Relaxed structures: In0.3125Al0.6875As/In0.4375Al0.5625P on In0.3125Al0.6875As(001)

Each layer is strained to the substrate's lattice, and an alloy is one quasirandom cell.

Bulk In0.4375Al0.5625P, strained in its (001) plane (9 Al, 7 In and 16 P atoms), relaxed in r2SCAN+rVV10:
32
Lattice="8.1982 0 0 0 8.1982 0 0 0 10.9381" pbc="T T T"
Al 4.131 4.128 0.739
In 8.16 4.135 0.737
Al 4.133 8.164 0.75
In 8.163 8.161 0.74
P 2.156 4.211 2.052
P 2.147 8.088 2.08
P 6.033 4.099 2.167
P 6.048 8.197 2.193
In 2.102 2.065 3.446
Al 2.098 6.133 3.436
Al 6.101 6.132 3.446
Al 6.101 2.066 3.455
P 0 6.049 4.647
P 8.091 2.149 4.758
P 4.1 6.147 4.785
P 4.214 2.05 4.898
Al 4.127 4.13 6.105
Al 8.163 4.133 6.086
Al 4.13 8.166 6.107
In 8.16 8.164 6.095
P 2.055 4.1 7.312
P 2.157 0.002 7.4
P 6.135 4.213 7.427
P 6.033 8.09 7.516
In 2.109 2.072 8.86
In 6.094 2.071 8.861
In 2.108 6.129 8.857
Al 6.102 6.133 8.86
P 8.094 6.149 10.139
P 0.003 2.049 10.255
P 4.217 6.136 10.344
P 4.102 2.055 10.458

A superlattice of the two layers (29 Al, 24 As, 19 In and 24 P atoms), relaxed in r2SCAN:
96
Lattice="8.1982 0 0 0 8.1982 0 0 0 33.7849" pbc="T T T"
In 0.014 4.132 0.738
In 0.015 8.162 0.731
Al 4.091 4.13 0.786
In 4.086 8.164 0.787
As 6.065 4.213 2.222
As 2.135 4.099 2.3
As 6.167 8.094 2.313
As 2.034 0.003 2.391
Al 2.058 2.068 3.73
In 6.144 2.076 3.72
Al 2.059 6.132 3.721
Al 6.144 6.131 3.718
As 4.113 6.148 5.109
As 8.188 6.134 5.099
As 0.096 2.058 5.208
As 4.004 2.051 5.219
Al 4.103 4.129 6.528
Al 8.196 4.127 6.53
Al 4.102 8.168 6.53
Al 8.196 8.166 6.532
As 6.138 0 7.946
As 6.149 4.098 7.923
As 2.051 4.209 7.859
As 2.059 8.09 7.883
In 2.067 2.064 9.34
Al 6.136 2.064 9.342
Al 2.062 6.134 9.339
Al 6.137 6.133 9.334
As 4.089 6.048 10.731
As 0.011 6.144 10.67
As 8.102 2.049 10.784
As 4.2 2.148 10.845
In 0.01 4.133 12.332
Al 4.099 4.133 12.28
In 0.012 8.16 12.323
In 4.094 8.164 12.273
As 2.179 4.1 13.833
As 6.027 4.213 13.769
As 2.079 0.003 13.924
As 6.128 8.093 13.86
Al 2.117 2.068 15.267
In 6.086 2.075 15.272
Al 2.113 6.133 15.258
Al 6.09 6.131 15.268
As 8.194 6.126 16.516
As 0.103 2.067 16.634
As 4.108 6.153 16.74
As 3.996 2.045 16.853
In 8.192 8.158 18.149
Al 4.093 4.13 18.17
In 8.191 4.136 18.183
Al 4.094 8.165 18.201
P 2.16 4.211 19.529
P 6.028 4.1 19.565
P 2.136 8.088 19.552
P 6.054 8.197 19.588
In 2.099 2.065 20.903
Al 6.099 2.066 20.866
Al 2.096 6.134 20.894
Al 6.099 6.133 20.856
P 8.185 6.048 22.075
P 8.077 2.15 22.186
P 4.111 6.149 22.215
P 4.226 2.049 22.327
Al 4.132 4.13 23.53
Al 8.157 4.133 23.51
Al 4.135 8.167 23.533
In 8.153 8.164 23.521
P 2.053 4.1 24.73
P 2.156 0.002 24.818
P 6.136 4.213 24.853
P 6.031 8.091 24.943
In 2.109 2.072 26.279
In 6.097 2.072 26.279
In 2.107 6.129 26.276
Al 6.103 6.133 26.279
P 8.092 6.156 27.558
P 0.001 2.041 27.676
P 4.22 6.131 27.756
P 4.106 2.061 27.872
Al 4.138 4.128 29.096
In 8.153 4.135 29.079
Al 4.137 8.164 29.085
In 8.153 8.16 29.112
P 2.147 4.213 30.381
P 2.167 8.085 30.414
P 6.044 4.099 30.531
P 6.02 8.196 30.559
In 2.106 2.067 31.761
Al 6.091 2.065 31.822
Al 2.101 6.131 31.761
Al 6.093 6.131 31.813
P 0.02 6.147 32.957
P 8.112 2.048 33.069
P 4.073 6.046 33.135
P 4.187 2.149 33.247
